Relaxed structures: Cmcm ZrSi2(021) on P63/mcm Ti5Si3(10-11)

4 cells of ZrSi2(021) on 2 of Ti5Si3(10-11), with [100] along [1-210]; the film is strained by +1.0% and −0.5% in the plane and −0.1% along its normal. The learned potential PET-MAD placed the film on the substrate, for up to three pairs of terminations. DFT then relaxed up to 6 Å on each side of the interface, with the rest of the substrate held and the rest of the film rigid, and the same atoms of each slab alone.

The interface (100 Si, 60 Ti and 32 Zr atoms), relaxed in r2SCAN+rVV10:
192
Lattice="7.44 0 0 0 16.4391 0 0 0 38.4" pbc="T T F"
Ti 3.822 6.325 7.073
Ti 0.102 14.544 7.073
Si 5.296 4.081 7.226
Si 1.576 12.301 7.226
Si 6.769 0.535 7.408
Si 3.049 8.754 7.408
Ti 1.873 0.364 7.612
Ti 0.12 3.048 7.578
Ti 5.593 8.583 7.612
Ti 3.84 11.268 7.578
Si 1.449 5.218 7.832
Si 5.169 13.437 7.832
Ti 4.697 1.747 8.431
Ti 0.977 9.966 8.431
Ti 6.547 5.961 8.517
Ti 2.827 14.181 8.517
Si 2.264 2.45 8.977
Ti 3.659 4.687 9.028
Si 5.984 10.67 8.977
Ti 7.379 12.906 9.028
Ti 1.847 7.188 9.343
Ti 5.567 15.408 9.343
Si 4.495 7.132 9.439
Si 0.775 15.351 9.439
Ti 0.006 1.443 9.734
Si 5.996 3.623 9.705
Ti 3.726 9.662 9.734
Si 2.276 11.843 9.705
Ti 2.792 0.172 10.389
Ti 0.934 4.308 10.372
Ti 6.512 8.392 10.389
Ti 4.654 12.528 10.372
Si 5.184 0.898 10.954
Ti 3.745 3.089 11.024
Si 1.465 9.118 10.954
Ti 0.025 11.308 11.024
Ti 5.594 5.53 11.396
Si 2.925 5.567 11.369
Ti 1.874 13.75 11.396
Si 6.645 13.786 11.369
Ti 3.713 8.043 11.736
Ti 7.433 16.262 11.736
Si 1.47 2.001 11.793
Si 5.19 10.22 11.793
Ti 6.51 2.698 12.367
Ti 0.93 6.808 12.367
Ti 2.79 10.918 12.367
Ti 4.65 15.028 12.367
Si 5.968 7.548 12.902
Ti 3.722 1.467 13.043
Ti 7.432 9.743 13.039
Si 2.256 15.74 12.974
Si 0.798 12.218 13.345
Ti 1.9 3.94 13.396
Si 4.541 3.946 13.354
Ti 5.575 12.158 13.432
Ti 3.726 6.432 13.701
Ti 7.424 14.651 13.747
Si 5.967 0.356 13.794
Si 2.259 8.624 13.804
Ti 6.525 5.211 14.326
Ti 4.65 9.335 14.412
Ti 2.756 13.435 14.432
Ti 0.916 1.116 14.453
Si 1.461 5.922 14.942
Ti 7.426 8.038 14.911
Si 5.13 14.075 15.068
Ti 3.711 16.243 15.105
Ti 5.613 2.31 15.292
Ti 1.866 10.72 15.279
Si 2.991 2.301 15.39
Si 6.648 10.525 15.521
Ti 3.742 4.826 15.682
Si 5.237 7.069 15.737
Ti 0.005 13.001 15.743
Si 1.454 15.217 15.892
Ti 1.101 3.627 16.34
Ti 4.531 11.761 16.333
Ti 6.472 15.9 16.308
Ti 2.835 7.689 16.363
Si 6.156 4.211 16.778
Si 0.739 9.147 16.882
Ti 0.115 6.542 17.204
Si 2.147 12.559 17.19
Ti 1.99 0.82 17.439
Si 4.546 0.753 17.378
Ti 3.611 14.728 17.421
Ti 5.622 8.993 17.503
Si 5.894 13.516 17.649
Ti 3.927 3.185 17.674
Ti 6.822 1.803 17.851
Ti 4.833 5.926 17.939
Si 2.339 5.334 18.003
Ti 2.817 10.039 17.97
Ti 7.43 11.36 18.177
Ti 0.649 14.638 18.358
Si 1.763 2.933 18.918
Si 4.751 11.337 18.968
Si 0.614 8.789 19.087
Si 5.951 16.011 19.126
Si 5.802 3.591 19.241
Si 6.299 7.278 19.344
Si 3.79 7.869 19.265
Si 2.373 15.918 19.674
Zr 2.412 13.085 20.146
Zr 4.088 1.518 20.341
Zr 0.358 5.109 20.269
Zr 6.028 13.319 20.361
Zr 3.98 5.098 20.483
Zr 0.371 1.375 20.583
Zr 5.997 9.655 20.688
Zr 2.343 9.762 20.755
Si 4.179 15.187 21.128
Si 0.528 15.09 21.172
Si 2.225 7.049 21.306
Si 0.422 11.653 21.333
Si 2.176 3.406 21.382
Si 4.219 11.69 21.483
Si 5.95 3.563 21.605
Si 5.948 6.875 21.571
Si 2.271 1.358 22.511
Si 5.934 1.361 22.507
Si 0.412 9.617 22.587
Si 4.181 9.563 22.608
Si 2.289 14.341 22.806
Si 0.432 6.175 22.885
Si 4.032 6.212 22.947
Si 6.002 14.391 22.889
Zr 0.404 3.43 23.552
Zr 4.101 3.448 23.562
Zr 2.282 11.655 23.56
Zr 6.014 11.676 23.553
Zr 0.42 16.3 23.794
Zr 4.118 16.3 23.805
Zr 2.263 8.109 23.888
Zr 6.007 8.101 23.923
Si 2.269 5.36 24.533
Si 5.989 5.36 24.533
Si 0.409 13.579 24.533
Si 4.129 13.579 24.533
Si 2.27 1.946 24.877
Si 5.99 1.946 24.877
Si 0.41 10.165 24.877
Si 4.13 10.165 24.877
Si 0.41 7.974 25.831
Si 4.13 7.974 25.831
Si 2.27 16.193 25.831
Si 5.99 16.193 25.831
Si 0.409 4.559 26.175
Si 4.13 4.559 26.175
Si 2.27 12.779 26.175
Si 5.989 12.779 26.175
Zr 0.408 1.84 26.84
Zr 4.128 1.84 26.84
Zr 2.268 10.059 26.84
Zr 5.988 10.059 26.84
Zr 2.27 6.47 27.106
Zr 5.99 6.47 27.106
Zr 0.41 14.689 27.106
Zr 4.13 14.689 27.106
Si 2.269 3.761 27.765
Si 5.989 3.761 27.765
Si 0.409 11.98 27.765
Si 4.129 11.98 27.765
Si 2.269 0.38 28.198
Si 5.989 0.38 28.198
Si 0.409 8.599 28.198
Si 4.129 8.599 28.198
Si 0.411 6.388 29.111
Si 4.13 6.388 29.111
Si 2.271 14.608 29.111
Si 5.991 14.608 29.111
Si 0.413 2.885 29.502
Si 4.133 2.885 29.502
Si 2.273 11.104 29.502
Si 5.993 11.104 29.502
Zr 0.409 0.139 30.2
Zr 4.129 0.139 30.2
Zr 2.269 8.359 30.2
Zr 5.989 8.359 30.2
Zr 2.272 4.83 30.364
Zr 5.992 4.83 30.364
Zr 0.412 13.049 30.364
Zr 4.132 13.049 30.364
Si 2.272 2.186 30.952
Si 5.992 2.186 30.952
Si 0.412 10.406 30.952
Si 4.132 10.406 30.952
Si 0.412 6.584 31.433
Si 4.132 6.584 31.433
Si 2.272 14.804 31.433
Si 5.992 14.804 31.433

The strained slab of Cmcm ZrSi2(021) alone (64 Si and 32 Zr atoms), relaxed in r2SCAN+rVV10:
96
Lattice="7.44 0 0 0 16.4391 0 0 0 25.6" pbc="T T F"
Si 2.069 2.984 6.725
Si 5.789 2.984 6.726
Si 0.209 11.204 6.726
Si 3.929 11.204 6.726
Si 0.21 7.389 7.115
Si 3.929 7.389 7.115
Si 2.07 15.609 7.115
Si 5.79 15.609 7.115
Zr 0.21 4.727 7.787
Zr 3.929 4.727 7.787
Zr 2.069 12.947 7.787
Zr 5.789 12.947 7.787
Zr 0.209 1.232 7.988
Zr 3.929 1.232 7.988
Zr 2.069 9.451 7.988
Zr 5.789 9.451 7.988
Si 2.07 6.699 8.609
Si 5.79 6.699 8.609
Si 0.21 14.918 8.609
Si 3.93 14.918 8.609
Si 2.069 3.152 9.04
Si 5.789 3.152 9.04
Si 0.209 11.372 9.04
Si 3.929 11.372 9.04
Si 2.069 0.965 9.953
Si 5.789 0.965 9.953
Si 0.209 9.185 9.953
Si 3.929 9.185 9.953
Si 0.209 5.831 10.364
Si 3.929 5.831 10.364
Si 2.069 14.051 10.364
Si 5.789 14.051 10.364
Zr 0.209 3.102 11.028
Zr 3.929 3.102 11.028
Zr 2.069 11.321 11.028
Zr 5.789 11.321 11.028
Zr 2.069 7.745 11.313
Zr 5.789 7.745 11.313
Zr 0.209 15.964 11.313
Zr 3.929 15.964 11.313
Si 2.069 5.017 11.982
Si 5.789 5.017 11.982
Si 0.209 13.237 11.982
Si 3.929 13.237 11.982
Si 2.069 1.603 12.326
Si 5.789 1.603 12.326
Si 0.209 9.822 12.326
Si 3.929 9.822 12.326
Si 0.21 7.631 13.279
Si 3.929 7.631 13.279
Si 2.069 15.85 13.279
Si 5.789 15.85 13.279
Si 0.209 4.217 13.624
Si 3.929 4.217 13.624
Si 2.069 12.436 13.624
Si 5.789 12.436 13.624
Zr 0.208 1.497 14.288
Zr 3.928 1.497 14.288
Zr 2.068 9.717 14.288
Zr 5.788 9.717 14.288
Zr 2.07 6.127 14.555
Zr 5.789 6.127 14.555
Zr 0.21 14.346 14.555
Zr 3.929 14.346 14.555
Si 2.069 3.418 15.213
Si 5.789 3.418 15.213
Si 0.209 11.638 15.213
Si 3.929 11.638 15.213
Si 2.069 0.037 15.647
Si 5.789 0.037 15.647
Si 0.209 8.256 15.647
Si 3.929 8.256 15.647
Si 0.21 6.046 16.559
Si 3.93 6.046 16.559
Si 2.07 14.265 16.559
Si 5.79 14.265 16.559
Si 0.212 2.542 16.95
Si 3.933 2.542 16.95
Si 2.072 10.761 16.95
Si 5.793 10.761 16.95
Zr 2.069 8.016 17.648
Zr 5.788 8.016 17.648
Zr 0.209 16.236 17.648
Zr 3.929 16.236 17.648
Zr 2.072 4.487 17.813
Zr 5.792 4.487 17.813
Zr 0.212 12.707 17.813
Zr 3.932 12.707 17.813
Si 2.072 1.844 18.401
Si 5.792 1.844 18.401
Si 0.211 10.063 18.401
Si 3.932 10.063 18.401
Si 0.212 6.242 18.882
Si 3.932 6.242 18.882
Si 2.072 14.461 18.882
Si 5.792 14.461 18.882

The interface (100 Si, 60 Ti and 32 Zr atoms), relaxed in r2SCAN+rVV10:
192
Lattice="7.44 0 0 0 16.4391 0 0 0 38.4" pbc="T T F"
Ti 2.867 3.226 7.103
Ti 6.587 11.446 7.103
Ti 0.735 7.548 7.271
Ti 4.455 15.768 7.271
Si 5.199 4.103 7.511
Ti 3.834 6.309 7.487
Si 1.48 12.323 7.511
Ti 0.114 14.529 7.487
Si 6.68 0.494 7.811
Si 2.96 8.714 7.811
Ti 1.885 0.514 8.042
Ti 5.605 8.733 8.042
Ti 0.064 3.029 8.059
Ti 3.784 11.248 8.059
Si 1.495 5.2 8.174
Si 5.215 13.42 8.174
Ti 4.647 1.757 8.851
Ti 6.514 5.914 8.915
Ti 0.927 9.977 8.851
Ti 2.794 14.133 8.915
Si 2.248 2.502 9.489
Ti 3.691 4.692 9.535
Si 5.968 10.722 9.489
Ti 7.411 12.912 9.535
Ti 1.857 7.146 9.848
Ti 5.577 15.365 9.848
Si 4.511 7.136 9.864
Si 0.791 15.356 9.864
Ti 7.437 1.421 10.176
Si 5.991 3.591 10.223
Ti 3.717 9.641 10.176
Si 2.271 11.811 10.223
Ti 2.803 0.171 10.839
Ti 6.523 8.39 10.839
Ti 0.921 4.318 10.851
Ti 4.641 12.538 10.851
Si 5.186 0.901 11.417
Si 1.466 9.12 11.417
Ti 3.737 3.086 11.53
Ti 0.017 11.305 11.53
Ti 5.587 5.538 11.849
Ti 1.867 13.757 11.849
Si 2.917 5.552 11.853
Si 6.637 13.771 11.853
Ti 3.72 8.021 12.17
Ti 0 16.241 12.17
Si 1.459 1.98 12.268
Si 5.179 10.2 12.268
Ti 6.51 2.698 12.837
Ti 0.93 6.808 12.837
Ti 2.79 10.918 12.837
Ti 4.65 15.028 12.837
Si 2.276 15.709 13.438
Ti 3.712 1.488 13.509
Si 5.93 7.502 13.477
Ti 7.424 9.7 13.525
Si 0.834 12.181 13.833
Ti 5.612 12.175 13.843
Ti 1.841 3.968 13.878
Si 4.504 3.958 13.884
Si 6.012 0.432 14.19
Ti 3.633 6.396 14.197
Ti 0.013 14.642 14.153
Si 2.246 8.598 14.284
Ti 0.995 1.108 14.767
Ti 4.612 9.442 14.851
Ti 2.85 13.356 14.896
Ti 6.45 5.208 14.965
Si 5.265 14.099 15.427
Si 1.411 5.912 15.535
Ti 7.418 8.129 15.521
Ti 3.807 16.3 15.458
Ti 5.61 2.369 15.803
Ti 1.806 10.604 15.788
Si 2.97 2.342 15.925
Si 6.657 10.635 15.88
Si 5.101 7.124 16.128
Si 1.539 15.287 16.131
Ti 0.198 13.025 16.192
Ti 3.738 4.814 16.3
Ti 6.557 16.074 16.627
Ti 0.79 3.491 16.698
Ti 2.756 7.686 17.043
Ti 4.819 11.962 17.019
Si 5.936 4.329 17.494
Ti 7.179 6.611 17.53
Ti 3.782 14.612 17.463
Ti 5.476 9.146 17.647
Si 2.322 12.46 17.608
Si 4.419 0.774 17.716
Ti 1.714 0.812 17.777
Si 0.647 9.105 17.826
Si 3.114 10.157 17.939
Si 1.931 5.231 18.044
Si 6.328 13.882 18.082
Si 6.584 1.929 18.386
Ti 7.339 11.457 18.499
Ti 3.964 3.058 18.585
Si 4.999 7.043 19.013
Si 7.078 15.931 19.082
Si 1.398 3.03 19.186
Si 1.386 7.218 19.269
Si 2.988 15.674 19.422
Si 4.958 10.885 19.522
Zr 6.919 5.238 20.117
Zr 1.222 13.609 20.152
Zr 4.864 13.573 20.262
Zr 3.183 5.392 20.367
Zr 3.252 8.842 20.408
Zr 6.816 8.845 20.405
Zr 4.998 0.727 20.509
Zr 1.256 0.759 20.732
Si 3.105 11.622 21.112
Si 6.913 11.626 21.131
Si 4.878 3.386 21.166
Si 1.261 3.519 21.438
Si 5.081 6.897 21.436
Si 6.79 15.134 21.399
Si 1.269 6.791 21.571
Si 3.056 15.046 21.62
Si 1.276 9.043 22.407
Si 3.163 0.838 22.534
Si 6.795 0.83 22.53
Si 5.014 9.047 22.462
Si 6.771 4.229 22.749
Si 3.175 4.222 22.847
Si 4.984 12.423 22.757
Si 1.254 12.466 22.764
Zr 3.151 6.97 23.5
Zr 6.844 6.973 23.516
Zr 1.224 15.195 23.528
Zr 4.98 15.18 23.518
Zr 3.121 10.542 23.746
Zr 1.255 2.321 23.831
Zr 4.985 2.333 23.816
Zr 6.858 10.54 23.757
Si 1.261 5.053 24.469
Si 4.981 5.053 24.469
Si 3.121 13.272 24.469
Si 6.841 13.272 24.469
Si 3.121 0.247 24.813
Si 6.841 0.247 24.813
Si 1.261 8.467 24.813
Si 4.981 8.467 24.813
Si 3.122 2.439 25.767
Si 6.841 2.439 25.767
Si 1.262 10.659 25.767
Si 4.981 10.659 25.767
Si 3.121 5.853 26.111
Si 6.841 5.853 26.111
Si 1.261 14.073 26.111
Si 4.981 14.073 26.111
Zr 1.26 0.353 26.776
Zr 4.98 0.353 26.776
Zr 3.12 8.573 26.776
Zr 6.84 8.573 26.776
Zr 1.262 3.943 27.042
Zr 4.982 3.943 27.042
Zr 3.122 12.163 27.042
Zr 6.841 12.163 27.042
Si 1.261 6.652 27.701
Si 4.981 6.652 27.701
Si 3.121 14.871 27.701
Si 6.841 14.871 27.701
Si 3.121 1.814 28.134
Si 6.841 1.814 28.134
Si 1.261 10.033 28.134
Si 4.981 10.033 28.134
Si 3.122 4.024 29.047
Si 6.842 4.024 29.047
Si 1.262 12.244 29.047
Si 4.982 12.244 29.047
Si 3.125 7.528 29.438
Si 6.845 7.528 29.438
Si 1.265 15.748 29.438
Si 4.985 15.748 29.438
Zr 1.261 2.054 30.136
Zr 4.981 2.054 30.136
Zr 3.121 10.273 30.136
Zr 6.841 10.273 30.136
Zr 1.264 5.583 30.3
Zr 4.984 5.583 30.3
Zr 3.124 13.802 30.3
Zr 6.844 13.802 30.3
Si 3.124 0.007 30.888
Si 6.844 0.007 30.888
Si 1.264 8.226 30.888
Si 4.984 8.226 30.888
Si 3.124 3.828 31.369
Si 6.844 3.828 31.369
Si 1.264 12.048 31.369
Si 4.984 12.048 31.369

The interface (100 Si, 60 Ti and 32 Zr atoms), relaxed in r2SCAN+rVV10:
192
Lattice="7.44 0 0 0 16.4391 0 0 0 38.4" pbc="T T F"
Ti 2.866 3.259 6.918
Ti 6.586 11.479 6.918
Si 5.217 4.114 7.324
Ti 3.793 6.278 7.301
Si 1.497 12.334 7.324
Ti 0.073 14.497 7.301
Si 6.757 0.484 7.699
Si 3.037 8.703 7.699
Ti 1.908 0.522 7.83
Ti 5.628 8.741 7.83
Ti 0.069 2.988 7.852
Ti 3.788 11.207 7.852
Si 1.485 5.137 8.027
Si 5.205 13.356 8.027
Ti 4.654 1.768 8.665
Ti 0.934 9.987 8.665
Ti 6.512 5.917 8.751
Ti 2.792 14.137 8.751
Si 2.257 2.509 9.289
Si 5.977 10.729 9.289
Ti 3.71 4.706 9.352
Ti 7.43 12.926 9.352
Ti 1.837 7.146 9.597
Si 4.494 7.165 9.644
Si 0.774 15.385 9.644
Ti 5.557 15.366 9.597
Ti 0.006 1.442 10.006
Si 5.993 3.596 10.028
Ti 3.726 9.661 10.006
Si 2.273 11.816 10.028
Ti 2.786 0.176 10.646
Ti 6.506 8.395 10.646
Ti 0.92 4.325 10.658
Ti 4.64 12.545 10.658
Si 5.179 0.892 11.213
Si 1.459 9.111 11.213
Ti 3.739 3.089 11.333
Ti 0.019 11.309 11.333
Ti 5.585 5.545 11.647
Ti 1.865 13.765 11.647
Si 2.915 5.565 11.652
Si 6.635 13.784 11.652
Ti 3.715 8.032 11.986
Ti 7.435 16.251 11.986
Si 1.464 1.993 12.078
Si 5.184 10.213 12.078
Ti 6.51 2.698 12.64
Ti 0.93 6.808 12.64
Ti 2.79 10.918 12.64
Ti 4.65 15.028 12.64
Si 5.985 7.504 13.256
Ti 7.438 9.69 13.283
Si 2.266 15.744 13.259
Ti 3.712 1.52 13.379
Si 4.54 3.985 13.632
Si 0.794 12.174 13.625
Ti 5.558 12.214 13.622
Ti 1.863 3.944 13.705
Ti 3.676 6.43 13.96
Si 2.252 8.624 14.026
Ti 7.403 14.662 13.965
Si 5.994 0.422 14.078
Ti 6.522 5.211 14.638
Ti 4.632 9.365 14.576
Ti 2.782 13.403 14.638
Ti 0.959 1.137 14.69
Si 5.133 14.122 15.326
Si 1.44 5.887 15.359
Ti 0.057 8.13 15.367
Ti 3.777 16.309 15.382
Si 6.617 10.638 15.519
Ti 5.647 2.44 15.599
Ti 1.856 10.563 15.586
Si 2.968 2.302 15.869
Si 5.214 7.091 15.918
Ti 7.42 13.074 15.905
Ti 3.766 4.784 15.982
Si 1.498 15.261 15.965
Ti 2.804 7.832 16.523
Ti 4.578 11.748 16.584
Ti 6.524 15.966 16.635
Ti 0.948 3.6 16.716
Si 2.201 12.43 17.165
Si 5.999 4.365 17.27
Ti 5.594 9.136 17.375
Si 4.546 1.022 17.578
Ti 7.355 6.611 17.637
Ti 3.595 14.618 17.596
Ti 1.862 0.648 17.676
Si 0.845 9.143 17.681
Si 2.213 5.525 17.816
Ti 7.281 11.427 17.858
Si 5.853 13.602 17.876
Ti 4.566 6.338 18.236
Ti 0.819 14.224 18.236
Ti 3.66 3.348 18.398
Si 2.037 7.609 19.151
Si 0.016 16.386 19.326
Si 3.753 12.612 19.411
Si 3.599 16.354 19.447
Si 5.786 7.978 19.529
Si 5.622 4.451 19.787
Si 1.742 4.352 19.887
Si 0.12 12.618 20.047
Zr 3.841 9.878 20.273
Zr 5.616 1.694 20.404
Zr 0.072 9.865 20.456
Zr 1.819 1.695 20.575
Zr 5.605 14.642 20.585
Zr 0.054 6.339 20.819
Zr 1.908 14.655 20.785
Zr 3.728 6.242 20.874
Si 3.73 3.559 21.348
Si 2.024 11.831 21.319
Si 5.582 11.86 21.278
Si 7.386 3.607 21.367
Si 1.944 8.358 21.595
Si 7.436 0.15 21.722
Si 3.768 0.25 21.763
Si 5.621 8.475 21.793
Si 1.887 6.244 22.743
Si 5.631 6.261 22.738
Si 0.008 14.42 22.677
Si 3.795 14.447 22.665
Si 5.59 2.793 23.03
Si 0.055 11.039 23.017
Si 3.773 11.02 22.966
Si 1.887 2.802 23.07
Zr 1.887 0.079 23.734
Zr 5.613 0.08 23.727
Zr 0.058 8.318 23.714
Zr 3.747 8.311 23.715
Zr 0.029 4.724 23.989
Zr 3.755 4.726 23.994
Zr 1.912 12.947 23.975
Zr 5.613 12.94 23.978
Si 0.037 2 24.677
Si 3.757 2 24.677
Si 1.897 10.22 24.677
Si 5.617 10.22 24.677
Si 1.898 6.805 25.021
Si 5.618 6.805 25.021
Si 0.038 15.025 25.021
Si 3.758 15.025 25.021
Si 1.898 4.614 25.975
Si 5.618 4.614 25.975
Si 0.038 12.833 25.975
Si 3.758 12.833 25.975
Si 1.897 1.2 26.319
Si 5.617 1.2 26.319
Si 0.038 9.419 26.319
Si 3.757 9.419 26.319
Zr 0.036 6.7 26.984
Zr 3.756 6.7 26.984
Zr 1.896 14.919 26.984
Zr 5.616 14.919 26.984
Zr 0.038 3.11 27.25
Zr 3.758 3.11 27.25
Zr 1.898 11.329 27.25
Zr 5.618 11.329 27.25
Si 0.038 0.401 27.909
Si 3.757 0.401 27.909
Si 1.897 8.621 27.909
Si 5.617 8.621 27.909
Si 1.897 5.239 28.342
Si 5.617 5.239 28.342
Si 0.037 13.459 28.342
Si 3.757 13.459 28.342
Si 1.899 3.029 29.255
Si 5.619 3.029 29.255
Si 0.039 11.248 29.255
Si 3.759 11.248 29.255
Si 0.041 7.744 29.646
Si 3.761 7.744 29.646
Si 1.901 15.964 29.646
Si 5.621 15.964 29.646
Zr 0.037 4.999 30.344
Zr 3.757 4.999 30.344
Zr 1.897 13.219 30.344
Zr 5.617 13.219 30.344
Zr 0.04 1.47 30.508
Zr 3.76 1.47 30.508
Zr 1.9 9.69 30.508
Zr 5.62 9.69 30.508
Si 1.9 7.046 31.096
Si 5.62 7.046 31.096
Si 0.04 15.266 31.096
Si 3.76 15.266 31.096
Si 1.9 3.225 31.578
Si 5.62 3.225 31.578
Si 0.04 11.444 31.578
Si 3.76 11.444 31.578
